Relaxed structures from a DFT study of SiH2Cl2 adsorbed on Si-terminated C54-TiSi2(111) precovered with 3.7 N(CH3)2 per nm²

They can include metastable forms and reference structures, such as a clean host or a free molecule. Learned potentials proposed many of the starting structures, and made any amorphous part.

A slab (C10Cl2H32N5Si49Ti24), relaxed in rev-vdW-DF2 with the first 30 atoms held:
122
Lattice="11.8869 0 0 -3.2621 11.4608 0 0 0 27.5" pbc="T T F"
Si 0.07 2.651 6
Si 6.014 2.651 6
Si 2.945 6.471 6
Si 8.889 6.471 6
Si -0.123 10.292 6
Si 5.82 10.292 6
Si 3.042 1.896 6.934
Si 8.986 1.896 6.934
Si -0.026 5.716 6.934
Si 5.917 5.716 6.934
Si 2.849 9.536 6.934
Si 8.792 9.536 6.934
Ti 5.072 0.384 7.256
Ti 11.016 0.384 7.256
Ti 2.004 4.204 7.256
Ti 7.947 4.204 7.256
Ti -1.065 8.024 7.256
Ti 4.879 8.024 7.256
Ti -0.968 3.448 8.19
Ti 4.975 3.448 8.19
Ti 1.907 7.269 8.19
Ti 7.85 7.269 8.19
Ti -1.162 11.089 8.19
Ti 4.782 11.089 8.19
Si 1.062 1.936 8.512
Si 7.005 1.936 8.512
Si 3.937 5.757 8.512
Si 9.88 5.757 8.512
Si 0.868 9.577 8.512
Si 6.812 9.577 8.512
Si 3.981 1.204 9.445
Si 0.921 5.018 9.446
Si -2.138 8.853 9.449
Si 9.927 1.194 9.453
Si 6.862 5.029 9.454
Si 3.792 8.841 9.453
Si 8.87 3.445 9.704
Si 2.922 3.459 9.74
Si -0.14 7.273 9.71
Si 5.787 7.278 9.735
Si 2.729 11.097 9.721
Si 8.673 11.097 9.741
Si 8.788 6.521 10.539
Si -0.036 2.723 10.562
Si 5.89 2.689 10.572
Si 2.825 6.545 10.565
Si -0.232 10.342 10.584
Si 5.7 10.367 10.572
Ti 1.99 1.181 11.119
Ti -1.073 5.006 11.095
Ti 4.854 4.984 11.112
Ti 1.8 8.837 11.134
Ti 7.744 8.816 11.126
Ti 7.934 1.21 11.152
Ti 4.943 0.374 11.896
Ti 7.852 4.209 11.869
Ti -1.15 8.055 11.874
Ti 10.933 0.371 12.008
Ti 1.898 4.205 12.002
Ti 4.775 8.031 12.001
Si 6.756 6.495 12.146
Si 3.966 2.689 12.201
Si 9.888 2.743 12.189
Si 0.862 6.575 12.211
Si -2.143 10.338 12.194
Si 3.736 10.399 12.231
Si 0.314 2.358 12.912
Si 3.185 6.184 12.911
Si 9.071 6.396 12.899
Si 6.061 10.015 12.923
Si 6.245 2.511 13.111
Si 0.135 10.13 13.178
N 1.074 3.485 14.109
N 4.039 7.234 14.113
N 6.914 11.067 14.127
H -0.564 4.833 14.218
H 8.599 1.014 14.322
H 2.453 8.627 14.327
H 5.498 5.717 14.445
H 2.582 2.052 14.526
H 8.368 9.55 14.465
H 8.342 3.612 14.655
H -1.318 8.34 14.845
C 9.385 0.551 14.932
N 6.455 2.687 14.85
C 0.209 4.403 14.869
C 3.245 8.164 14.928
N 0.176 9.816 14.908
C 2.041 2.863 15.032
C 5.023 6.551 14.979
C 7.888 10.38 15
H 1.776 11.126 15.24
H 10.043 1.346 15.324
H 0.816 5.229 15.28
H 5.809 7.263 15.286
H 3.898 8.961 15.326
H 8.673 11.09 15.316
H 4.618 1.827 15.368
C 7.561 3.437 15.415
H 2.772 3.619 15.367
C -0.64 8.823 15.568
H -0.28 3.87 15.708
H 8.911 0.033 15.788
C 5.457 2.348 15.842
H 7.232 4.425 15.798
H 2.781 7.632 15.783
C 1.049 10.532 15.814
H 1.524 2.449 15.92
H 9.655 6.018 15.926
H 4.527 6.157 15.887
H 7.384 9.98 15.901
H -0.011 8.029 16.024
H 8.016 2.887 16.261
H 5.067 3.255 16.348
H -1.25 9.271 16.38
H 1.611 9.833 16.463
H 0.484 11.216 16.48
H 5.881 1.69 16.627
Si 9.499 6.184 17.393
Cl 7.601 6.899 17.762
H -1.421 7.123 18.006
Cl 9.751 4.352 18.302

A slab (C10Cl2H32N5Si49Ti24), relaxed in rev-vdW-DF2 with the first 30 atoms held:
122
Lattice="11.8869 0 0 -3.2621 11.4608 0 0 0 27.5" pbc="T T F"
Si 0.07 2.651 6
Si 6.014 2.651 6
Si 2.945 6.471 6
Si 8.889 6.471 6
Si -0.123 10.292 6
Si 5.82 10.292 6
Si 3.042 1.896 6.934
Si 8.986 1.896 6.934
Si -0.026 5.716 6.934
Si 5.917 5.716 6.934
Si 2.849 9.536 6.934
Si 8.792 9.536 6.934
Ti 5.072 0.384 7.256
Ti 11.016 0.384 7.256
Ti 2.004 4.204 7.256
Ti 7.947 4.204 7.256
Ti -1.065 8.024 7.256
Ti 4.879 8.024 7.256
Ti -0.968 3.448 8.19
Ti 4.975 3.448 8.19
Ti 1.907 7.269 8.19
Ti 7.85 7.269 8.19
Ti -1.162 11.089 8.19
Ti 4.782 11.089 8.19
Si 1.062 1.936 8.512
Si 7.005 1.936 8.512
Si 3.937 5.757 8.512
Si 9.88 5.757 8.512
Si 0.868 9.577 8.512
Si 6.812 9.577 8.512
Si 3.989 1.206 9.443
Si 9.931 1.199 9.432
Si 3.795 8.839 9.439
Si -2.185 8.851 9.424
Si 0.918 5.039 9.454
Si 6.857 5.024 9.458
Si 8.854 3.445 9.711
Si 2.918 3.468 9.747
Si -0.151 7.296 9.745
Si 5.795 7.283 9.719
Si 2.729 11.089 9.722
Si 8.679 11.109 9.715
Si 8.749 6.552 10.494
Si -0.242 10.329 10.537
Si 0.01 2.744 10.609
Si 5.902 2.736 10.561
Si 2.825 6.496 10.611
Si 5.714 10.335 10.587
Ti 2.026 1.175 11.137
Ti 7.932 1.171 11.078
Ti -1.111 5.005 11.08
Ti 1.824 8.819 11.127
Ti 7.718 8.832 11.121
Ti 4.863 5.022 11.169
Ti 10.897 0.342 11.876
Ti 4.762 8.045 11.879
Ti 5.008 0.39 11.964
Ti 1.874 4.231 11.993
Ti 7.858 4.179 11.968
Si 9.919 2.68 12.094
Ti -1.163 8.03 12.056
Si 3.968 2.748 12.177
Si 0.877 6.549 12.212
Si -2.219 10.335 12.249
Si 3.801 10.344 12.168
Si 6.732 6.556 12.252
Si 9.053 6.255 12.797
Si 6.31 2.32 12.895
Si 0.15 10.093 12.892
Si 0.426 2.2 12.956
Si 6.042 10.251 13.213
Si 3.037 6.644 13.266
H -0.666 7.751 13.803
N 0.947 3.582 14.028
H -1.025 4.386 14.001
N 7.162 3.365 14.091
N 1.066 11.086 14.092
H 5.54 4.698 14.28
H 2.75 0.984 14.366
H 8.665 1.887 14.413
Si -2.253 8.151 14.445
H 2.499 9.544 14.41
H 2.919 3.029 14.605
H 8.232 8.658 14.606
C -0.164 4.307 14.675
C 3.629 0.62 14.91
C 6.341 4.278 14.9
H 0.154 5.319 14.943
C 2.082 10.418 14.927
H 10.817 0.326 15.007
C 8.14 2.68 14.965
N 2.962 6.726 15.037
N 6.043 10.323 14.957
H 4.306 1.466 15.12
C 1.995 3.398 15.056
H 0.943 7.346 15.128
H 2.906 11.122 15.141
H 4.581 8.846 15.197
H 8.876 3.41 15.337
H 6.965 5.098 15.292
H 5.031 6.47 15.348
H 2.211 4.378 15.501
H -0.483 3.781 15.595
C 6.989 11.141 15.697
H 7.624 2.225 15.832
H 5.887 3.739 15.755
Cl 9.502 6.42 15.771
C 1.771 7.07 15.795
C 5.299 9.416 15.803
H 3.297 0.181 15.864
H 1.661 2.708 15.854
C 4.087 6.418 15.903
Cl -1.319 9.451 15.891
H 1.626 10.09 15.877
H 5.977 8.701 16.309
H 7.714 10.517 16.253
H 9.723 0.325 16.427
H 3.995 5.409 16.357
H 1.434 6.24 16.448
H 1.971 7.933 16.458
H 4.745 9.966 16.589
H 4.143 7.141 16.736

A slab (C10Cl2H32N5Si49Ti24), relaxed in rev-vdW-DF2 with the first 30 atoms held:
122
Lattice="11.8869 0 0 -3.2621 11.4608 0 0 0 27.5" pbc="T T F"
Si 0.07 2.651 6
Si 6.014 2.651 6
Si 2.945 6.471 6
Si 8.889 6.471 6
Si -0.123 10.292 6
Si 5.82 10.292 6
Si 3.042 1.896 6.934
Si 8.986 1.896 6.934
Si -0.026 5.716 6.934
Si 5.917 5.716 6.934
Si 2.849 9.536 6.934
Si 8.792 9.536 6.934
Ti 5.072 0.384 7.256
Ti 11.016 0.384 7.256
Ti 2.004 4.204 7.256
Ti 7.947 4.204 7.256
Ti -1.065 8.024 7.256
Ti 4.879 8.024 7.256
Ti -0.968 3.448 8.19
Ti 4.975 3.448 8.19
Ti 1.907 7.269 8.19
Ti 7.85 7.269 8.19
Ti -1.162 11.089 8.19
Ti 4.782 11.089 8.19
Si 1.062 1.936 8.512
Si 7.005 1.936 8.512
Si 3.937 5.757 8.512
Si 9.88 5.757 8.512
Si 0.868 9.577 8.512
Si 6.812 9.577 8.512
Si 9.943 1.213 9.45
Si 0.913 5.024 9.445
Si -2.147 8.838 9.446
Si 3.986 1.201 9.453
Si 6.859 5.014 9.453
Si 3.793 8.849 9.454
Si 2.922 3.457 9.721
Si 8.867 3.457 9.741
Si -0.146 7.279 9.741
Si 5.801 7.265 9.704
Si 2.719 11.098 9.735
Si 8.678 11.093 9.71
Si 5.72 10.342 10.537
Si -0.039 2.703 10.586
Si 5.894 2.726 10.57
Si 2.821 6.508 10.574
Si 8.782 6.543 10.56
Si -0.243 10.365 10.565
Ti 1.994 1.198 11.133
Ti 7.939 1.176 11.127
Ti -1.08 5.003 11.121
Ti 4.866 5.029 11.149
Ti 1.787 8.804 11.112
Ti 7.747 8.826 11.095
Ti 10.931 0.414 11.873
Ti 1.875 4.195 11.897
Ti 4.778 8.027 11.87
Ti 4.968 0.39 12.002
Ti 7.865 4.193 12.007
Ti -1.171 8.027 12.002
Si 3.688 10.316 12.146
Si 9.941 2.7 12.198
Si 3.929 2.76 12.234
Si 0.898 6.509 12.203
Si 6.814 6.564 12.19
Si -2.203 10.397 12.207
Si 6.254 2.375 12.92
Si 9.125 6.189 12.913
Si 0.122 10.001 12.912
Si 6.003 10.212 12.895
Si 3.175 6.34 13.123
Si 0.333 2.487 13.181
N 7.104 3.433 14.12
N -2.005 7.316 14.112
N 0.975 11.052 14.117
H 8.248 8.672 14.22
H 2.642 0.974 14.328
H 5.525 4.84 14.314
H 2.45 9.55 14.449
H 8.557 1.914 14.465
H -0.499 5.88 14.529
H 5.225 7.481 14.697
H 10.724 0.729 14.848
C 3.436 0.517 14.931
N 0.378 2.16 14.909
C 6.309 4.374 14.925
N 3.37 6.486 14.868
C 9.022 8.242 14.868
C 8.073 2.745 14.998
C -1.038 6.693 15.034
C 1.958 10.373 14.986
H 2.01 3.431 15.247
H 4.085 1.318 15.328
H 8.857 3.455 15.32
H 6.966 5.167 15.323
H -2.255 9.068 15.274
H 2.73 11.092 15.309
H 1.538 5.599 15.355
H -0.304 7.447 15.368
C 4.455 7.251 15.454
C 11.404 1.207 15.571
H 8.532 7.717 15.711
C 1.261 2.86 15.816
H 5.831 3.852 15.777
C 2.369 6.119 15.845
H -0.288 11.444 15.785
H 7.565 2.345 15.895
H -1.555 6.28 15.923
H 4.096 8.21 15.875
H 1.457 9.962 15.885
H 0.107 0.402 16.06
H 4.937 6.687 16.277
H 10.789 1.697 16.355
H 1.965 7.013 16.364
H 1.796 2.149 16.477
H 0.707 3.562 16.474
H 2.791 5.45 16.621
Cl 5.549 10.563 16.668
Si 6.084 11.253 18.526
H 7.563 11.292 18.612
Cl 8.629 1.703 18.804
H 5.47 10.378 19.553

A slab (C10Cl2H32N5Si49Ti24), relaxed in rev-vdW-DF2 with the first 30 atoms held:
122
Lattice="11.8869 0 0 -3.2621 11.4608 0 0 0 27.5" pbc="T T F"
Si 0.07 2.651 6
Si 6.014 2.651 6
Si 2.945 6.471 6
Si 8.889 6.471 6
Si -0.123 10.292 6
Si 5.82 10.292 6
Si 3.042 1.896 6.934
Si 8.986 1.896 6.934
Si -0.026 5.716 6.934
Si 5.917 5.716 6.934
Si 2.849 9.536 6.934
Si 8.792 9.536 6.934
Ti 5.072 0.384 7.256
Ti 11.016 0.384 7.256
Ti 2.004 4.204 7.256
Ti 7.947 4.204 7.256
Ti -1.065 8.024 7.256
Ti 4.879 8.024 7.256
Ti -0.968 3.448 8.19
Ti 4.975 3.448 8.19
Ti 1.907 7.269 8.19
Ti 7.85 7.269 8.19
Ti -1.162 11.089 8.19
Ti 4.782 11.089 8.19
Si 1.062 1.936 8.512
Si 7.005 1.936 8.512
Si 3.937 5.757 8.512
Si 9.88 5.757 8.512
Si 0.868 9.577 8.512
Si 6.812 9.577 8.512
Si 9.927 1.203 9.448
Si -2.164 8.852 9.441
Si 3.799 8.853 9.442
Si 3.977 1.202 9.455
Si 0.906 5.03 9.454
Si 6.855 5.03 9.461
Si 2.929 3.462 9.719
Si 8.852 3.456 9.714
Si 5.798 7.283 9.729
Si 2.723 11.095 9.715
Si 8.683 11.103 9.739
Si -0.157 7.285 9.761
Si 5.891 2.733 10.545
Si 2.84 6.519 10.547
Si 8.775 6.553 10.508
Si -0.033 2.684 10.555
Si 5.716 10.344 10.581
Si -0.234 10.352 10.564
Ti 7.907 1.179 11.082
Ti -1.092 4.959 11.118
Ti 1.827 8.825 11.129
Ti 7.735 8.832 11.14
Ti 1.995 1.189 11.2
Ti 4.864 5.029 11.195
Ti 10.886 0.363 11.902
Ti 1.884 4.217 11.882
Ti 4.74 8.042 11.883
Ti 5.027 0.427 11.956
Ti 7.863 4.209 11.975
Si 9.881 2.673 12.125
Ti -1.121 8.062 12.077
Si 3.924 2.761 12.183
Si 0.842 6.512 12.219
Si 3.801 10.352 12.158
Si 6.756 6.585 12.253
Si -2.232 10.378 12.271
Si 9.085 6.288 12.826
Si 6.227 2.461 12.903
Si 0.144 10.171 12.935
Si 0.236 2.541 13.084
Si 3.097 6.327 13.124
Si 6.052 10.127 13.179
H -0.104 7.24 13.409
N 7.244 3.364 14.097
N 1.104 11.21 14.085
H 2.911 1.276 14.334
H 8.497 1.649 14.305
H 5.931 4.992 14.435
H 2.556 9.686 14.413
Si -2.164 8.244 14.492
H -0.174 4.792 14.707
H 8.34 8.771 14.698
N 0.39 2.763 14.824
C 3.711 0.785 14.901
C 8.16 2.515 14.892
N 2.934 6.097 14.873
H 4.755 8.239 14.891
N 5.978 9.951 14.914
C 2.118 10.548 14.932
H 3.903 4.238 14.983
C 6.648 4.374 14.989
H 1.675 7.78 15.027
H 10.403 0.202 15.198
H 4.457 1.55 15.183
H 9.04 3.104 15.194
H 2.931 11.262 15.156
H 0.845 0.751 15.287
H 7.439 5.025 15.391
C -0.046 3.996 15.453
C 3.495 5.011 15.649
C 5.36 8.834 15.596
C 2.16 7.035 15.671
H 3.292 0.342 15.818
C 0.648 1.709 15.787
H 7.646 2.151 15.801
H 6.132 3.882 15.834
Cl 9.607 6.489 15.791
C 6.721 10.836 15.789
Cl -1.099 9.451 15.938
H 1.661 10.206 15.877
H -1.011 3.86 15.979
H 6.121 8.16 16.04
H 0.684 4.336 16.209
H 1.362 6.515 16.232
H 2.719 4.539 16.279
H 4.298 5.362 16.328
H 7.556 10.315 16.296
H 1.519 1.959 16.423
H 2.795 7.569 16.406
H 4.701 9.187 16.414
H -0.219 1.574 16.464
H 6.061 11.263 16.57

A slab (C10Cl2H32N5Si49Ti24), relaxed in rev-vdW-DF2 with the first 30 atoms held:
122
Lattice="11.8869 0 0 -3.2621 11.4608 0 0 0 27.5" pbc="T T F"
Si 0.07 2.651 6
Si 6.014 2.651 6
Si 2.945 6.471 6
Si 8.889 6.471 6
Si -0.123 10.292 6
Si 5.82 10.292 6
Si 3.042 1.896 6.934
Si 8.986 1.896 6.934
Si -0.026 5.716 6.934
Si 5.917 5.716 6.934
Si 2.849 9.536 6.934
Si 8.792 9.536 6.934
Ti 5.072 0.384 7.256
Ti 11.016 0.384 7.256
Ti 2.004 4.204 7.256
Ti 7.947 4.204 7.256
Ti -1.065 8.024 7.256
Ti 4.879 8.024 7.256
Ti -0.968 3.448 8.19
Ti 4.975 3.448 8.19
Ti 1.907 7.269 8.19
Ti 7.85 7.269 8.19
Ti -1.162 11.089 8.19
Ti 4.782 11.089 8.19
Si 1.062 1.936 8.512
Si 7.005 1.936 8.512
Si 3.937 5.757 8.512
Si 9.88 5.757 8.512
Si 0.868 9.577 8.512
Si 6.812 9.577 8.512
Si 4 1.212 9.45
Si 6.856 5.023 9.445
Si 3.797 8.838 9.445
Si 9.928 1.201 9.453
Si 0.916 5.014 9.453
Si -2.151 8.85 9.454
Si 2.924 3.456 9.74
Si 8.865 3.457 9.722
Si -0.143 7.264 9.702
Si 5.798 7.279 9.741
Si 2.735 11.094 9.71
Si 8.662 11.099 9.735
Si -0.223 10.342 10.538
Si -0.051 2.726 10.57
Si 5.906 2.702 10.588
Si 2.84 6.544 10.56
Si 8.763 6.509 10.572
Si 5.7 10.364 10.565
Ti 1.994 1.176 11.125
Ti 7.938 1.197 11.135
Ti 4.865 5.002 11.12
Ti 1.802 8.826 11.093
Ti 7.729 8.805 11.114
Ti -1.079 5.031 11.151
Ti 4.987 0.415 11.874
Ti 7.817 4.192 11.9
Ti -1.161 8.03 11.867
Ti 10.912 0.391 12.002
Ti 1.921 4.192 12.005
Ti 4.772 8.027 12.001
Si -2.256 10.316 12.146
Si 3.996 2.699 12.194
Si 9.874 2.759 12.232
Si 6.843 6.51 12.205
Si 0.873 6.562 12.184
Si 3.737 10.396 12.207
Si 0.313 2.373 12.921
Si 3.185 6.181 12.909
Si 6.059 10.008 12.913
Si 0.058 10.216 12.899
Si 9.125 6.332 13.112
Si 6.27 2.485 13.193
N 1.162 3.432 14.122
N 3.935 7.316 14.101
N 6.916 11.058 14.117
H 2.281 8.647 14.204
H 8.59 0.989 14.33
H -0.422 4.832 14.313
H 8.371 9.538 14.449
H 2.628 1.927 14.465
H 5.439 5.881 14.531
H -0.651 7.424 14.661
C 9.385 0.532 14.931
H 4.812 0.695 14.881
N 6.31 2.173 14.923
C 0.365 4.373 14.924
N 9.341 6.514 14.854
C 3.07 8.243 14.851
C 2.142 2.756 14.996
C 4.901 6.7 15.029
C 7.894 10.371 14.985
H 7.906 3.495 15.242
H 3.672 9.086 15.232
H 10.039 1.333 15.319
H 2.922 3.473 15.309
H 1.019 5.171 15.318
H 8.681 11.081 15.297
H 7.49 5.677 15.369
C -1.444 7.274 15.415
H 5.634 7.456 15.357
C 5.482 1.196 15.598
H 2.602 7.726 15.711
H 8.927 0.005 15.791
C 7.181 2.903 15.821
H -0.109 3.853 15.78
C 8.318 6.224 15.834
H -1.766 8.276 15.766
H 1.641 2.357 15.899
H 4.383 6.299 15.921
H 7.392 9.974 15.888
H 6.1 0.413 16.084
H -1.002 6.742 16.281
H 7.911 7.157 16.277
H 4.86 1.667 16.387
H 7.746 2.212 16.477
H 6.613 3.59 16.481
H 8.719 5.612 16.667
Cl 5.061 9.297 18.044
H 7.75 8.362 18.537
Cl 5.941 6.111 18.699
Si 6.387 8.087 19.049
H 6.245 8.348 20.5

A slab (C10Cl2H32N5Si49Ti24), relaxed in rev-vdW-DF2 with the first 30 atoms held:
122
Lattice="11.8869 0 0 -3.2621 11.4608 0 0 0 25" pbc="T T F"
Si 0.07 2.651 6
Si 6.014 2.651 6
Si 2.945 6.471 6
Si 8.889 6.471 6
Si -0.123 10.292 6
Si 5.82 10.292 6
Si 3.042 1.896 6.934
Si 8.986 1.896 6.934
Si -0.026 5.716 6.934
Si 5.917 5.716 6.934
Si 2.849 9.536 6.934
Si 8.792 9.536 6.934
Ti 5.072 0.384 7.256
Ti 11.016 0.384 7.256
Ti 2.004 4.204 7.256
Ti 7.947 4.204 7.256
Ti -1.065 8.024 7.256
Ti 4.879 8.024 7.256
Ti -0.968 3.448 8.19
Ti 4.975 3.448 8.19
Ti 1.907 7.269 8.19
Ti 7.85 7.269 8.19
Ti -1.162 11.089 8.19
Ti 4.782 11.089 8.19
Si 1.062 1.936 8.512
Si 7.005 1.936 8.512
Si 3.937 5.757 8.512
Si 9.88 5.757 8.512
Si 0.868 9.577 8.512
Si 6.812 9.577 8.512
Si 3.979 1.229 9.44
Si 0.913 5.016 9.448
Si 6.86 5.022 9.443
Si 3.782 8.847 9.441
Si -2.156 8.854 9.441
Si 9.916 1.205 9.452
Si 2.921 3.466 9.747
Si 8.872 3.459 9.71
Si -0.143 7.268 9.686
Si 5.784 7.274 9.724
Si 8.652 11.108 9.722
Si 2.723 11.119 9.765
Si -0.216 10.375 10.499
Si -0.053 2.732 10.566
Si 5.906 2.691 10.599
Si 2.835 6.532 10.557
Si 8.768 6.515 10.561
Si 5.695 10.371 10.561
Ti -1.088 5.039 11.132
Ti 4.867 4.986 11.106
Ti 1.803 8.817 11.101
Ti 7.714 8.799 11.093
Ti 1.984 1.191 11.158
Ti 7.937 1.208 11.19
Ti -1.179 8.026 11.832
Ti 7.87 4.229 11.865
Ti 10.9 0.394 11.992
Ti 1.883 4.216 11.98
Ti 4.799 7.992 11.991
Ti 4.983 0.403 12.074
Si -2.303 10.31 12.107
Si 3.977 2.736 12.222
Si 9.866 2.754 12.219
Si 6.854 6.506 12.165
Si 0.868 6.586 12.176
Si 3.753 10.354 12.211
Si -0.029 10.12 12.808
Si 0.293 2.376 12.916
Si 3.165 6.196 12.906
Si 6.066 9.99 12.907
Si 9.104 6.428 13.128
Si 6.267 2.638 13.198
H 5.328 0.49 13.987
N 0.965 3.597 14.065
H -0.738 4.869 14.101
N 4.175 7.102 14.091
N 6.951 11.012 14.101
H 8.633 0.934 14.341
H 5.504 5.447 14.334
H 2.89 8.724 14.375
H 8.391 9.47 14.402
H 2.548 2.305 14.575
H -0.686 7.662 14.564
C 0.05 4.506 14.768
C 9.444 0.489 14.93
C 5.102 6.298 14.902
N 9.351 6.682 14.852
H 1.224 9.369 14.917
Si 1.337 10.851 14.86
N 6.373 2.792 14.952
C 1.943 3.092 15.035
H 8.442 3.236 15.007
C 3.554 8.094 14.967
C 7.933 10.306 14.95
H 0.62 5.372 15.147
H 5.934 6.942 15.225
H 10.108 1.295 15.288
H 4.348 2.4 15.314
H 8.732 11.001 15.26
H 2.602 3.917 15.357
C -1.436 7.487 15.355
H 4.331 8.729 15.421
H 7.632 5.681 15.488
H -0.422 3.992 15.628
C 7.608 3.004 15.687
H -1.773 8.476 15.721
C 5.232 2.76 15.844
H 4.583 5.917 15.803
H 2.972 7.616 15.78
H 5.743 11.433 15.801
H 1.438 2.671 15.925
C 8.441 6.289 15.903
H 7.435 9.906 15.855
Cl 2.935 0.029 15.971
H 5.007 3.768 16.246
H -0.932 6.975 16.197
H 7.859 2.108 16.287
Cl 2.897 11.026 16.337
H 7.496 3.841 16.396
H 7.997 7.171 16.41
H 5.418 2.091 16.701
H 8.963 5.695 16.679

A slab (C10H30N5Si48Ti24), relaxed in rev-vdW-DF2 with the first 30 atoms held:
117
Lattice="11.8869 0 0 -3.2621 11.4608 0 0 0 27.5" pbc="T T F"
Si 0.07 2.651 6
Si 6.014 2.651 6
Si 2.945 6.471 6
Si 8.889 6.471 6
Si -0.123 10.292 6
Si 5.82 10.292 6
Si 3.042 1.896 6.934
Si 8.986 1.896 6.934
Si -0.026 5.716 6.934
Si 5.917 5.716 6.934
Si 2.849 9.536 6.934
Si 8.792 9.536 6.934
Ti 5.072 0.384 7.256
Ti 11.016 0.384 7.256
Ti 2.004 4.204 7.256
Ti 7.947 4.204 7.256
Ti -1.065 8.024 7.256
Ti 4.879 8.024 7.256
Ti -0.968 3.448 8.19
Ti 4.975 3.448 8.19
Ti 1.907 7.269 8.19
Ti 7.85 7.269 8.19
Ti -1.162 11.089 8.19
Ti 4.782 11.089 8.19
Si 1.062 1.936 8.512
Si 7.005 1.936 8.512
Si 3.937 5.757 8.512
Si 9.88 5.757 8.512
Si 0.868 9.577 8.512
Si 6.812 9.577 8.512
Si 3.982 1.203 9.446
Si 0.921 5.017 9.445
Si -2.138 8.853 9.449
Si 9.927 1.194 9.453
Si 6.861 5.029 9.454
Si 3.791 8.842 9.453
Si 8.869 3.445 9.703
Si 2.922 3.458 9.74
Si -0.14 7.273 9.71
Si 5.787 7.278 9.734
Si 2.728 11.098 9.723
Si 8.673 11.097 9.74
Si 8.789 6.522 10.538
Si -0.037 2.723 10.56
Si 5.89 2.687 10.575
Si 2.825 6.544 10.563
Si -0.231 10.342 10.588
Si 5.699 10.367 10.57
Ti 1.988 1.182 11.119
Ti -1.072 5.006 11.095
Ti 4.854 4.984 11.111
Ti 1.801 8.837 11.135
Ti 7.744 8.817 11.126
Ti 7.935 1.209 11.15
Ti 4.942 0.371 11.903
Ti 7.848 4.207 11.868
Ti -1.152 8.053 11.873
Ti 10.933 0.374 12.005
Ti 1.898 4.206 12
Ti 4.776 8.031 12.002
Si 6.756 6.496 12.143
Si 3.967 2.689 12.201
Si 9.885 2.744 12.188
Si 0.863 6.576 12.206
Si -2.141 10.339 12.195
Si 3.736 10.4 12.234
Si 0.31 2.366 12.912
Si 3.185 6.186 12.909
Si 9.07 6.39 12.897
Si 6.062 10.016 12.919
Si 6.243 2.526 13.125
Si 0.131 10.121 13.193
N 1.075 3.49 14.109
N 4.044 7.229 14.116
N 6.907 11.079 14.12
H -0.557 4.848 14.223
H 8.584 1.018 14.307
H 2.458 8.621 14.332
H 5.499 5.707 14.44
H 2.579 2.051 14.522
H 8.371 9.574 14.467
H 8.31 3.669 14.675
C 9.37 0.56 14.92
N 6.447 2.697 14.868
C 0.218 4.416 14.869
C 3.25 8.158 14.934
H -1.365 8.339 14.854
N 0.159 9.79 14.919
C 2.044 2.866 15.028
C 5.02 6.536 14.981
C 7.885 10.404 14.997
H 10.023 1.358 15.313
H 0.831 5.24 15.274
H 5.806 7.243 15.301
H 3.902 8.955 15.332
H 1.782 11.071 15.261
H 8.666 11.121 15.309
H 4.63 1.788 15.373
C 7.54 3.461 15.438
H 2.78 3.618 15.359
C -0.689 8.819 15.579
H -0.269 3.891 15.713
H 8.895 0.04 15.775
H 7.198 4.434 15.844
H 2.785 7.625 15.787
C 1.039 10.492 15.829
C 5.462 2.314 15.856
H 1.528 2.455 15.918
H 4.517 6.13 15.88
H 7.383 10.007 15.9
H -0.086 8.019 16.056
H 8.019 2.904 16.268
H 5.056 3.199 16.386
H -1.304 9.291 16.373
H 1.581 9.784 16.486
H 0.482 11.188 16.49
H 5.9 1.643 16.622
